Relaxed structures: I4/mmm Pt2Si(101) on P63/mmc Ru(0001)

3 cells of Pt2Si(101) on 7 of Ru(0001), with [13-1] along [5-4-10]; the film is strained by +4.7% and +0.0% in the plane and −2.4% along its normal. The learned potential PET-MAD placed the film on the substrate, for up to three pairs of terminations. DFT then relaxed up to 6 Å on each side of the interface, with the rest of the substrate held and the rest of the film rigid, and the same atoms of each slab alone.

The strained slab of I4/mmm Pt2Si(101) alone (24 Pt and 12 Si atoms), relaxed in r2SCAN+rVV10:
36
Lattice="-1.3496 7.0126 0 -5.3983 -4.6751 0 0 0 24" pbc="T T F"
Pt -5.832 -2.331 6.753
Pt -4.483 1.565 6.753
Pt -3.133 5.461 6.753
Si -6.281 0.007 7.135
Si -2.232 0.786 7.135
Si -4.931 3.903 7.135
Pt -4.03 -0.771 8.055
Pt -6.73 2.345 8.055
Pt -2.681 3.125 8.055
Pt -6.275 0.01 9.621
Pt -2.226 0.789 9.621
Pt -4.925 3.906 9.621
Si -4.024 -0.767 10.412
Si -6.724 2.35 10.412
Si -2.675 3.129 10.412
Pt -5.826 -2.324 11.18
Pt -4.477 1.572 11.18
Pt -3.127 5.468 11.18
Pt -3.924 -0.676 12.82
Pt -6.623 2.441 12.82
Pt -2.575 3.22 12.82
Si -5.717 -2.229 13.586
Si -4.367 1.667 13.586
Si -3.018 5.563 13.586
Pt -6.155 0.118 14.386
Pt -2.107 0.898 14.386
Pt -4.806 4.014 14.386
Pt -5.699 -2.212 15.952
Pt -4.349 1.683 15.952
Pt -3 5.579 15.952
Si -6.15 0.126 16.894
Si -2.101 0.905 16.894
Si -4.8 4.022 16.894
Pt -3.901 -0.654 17.267
Pt -6.6 2.463 17.267
Pt -2.551 3.242 17.267
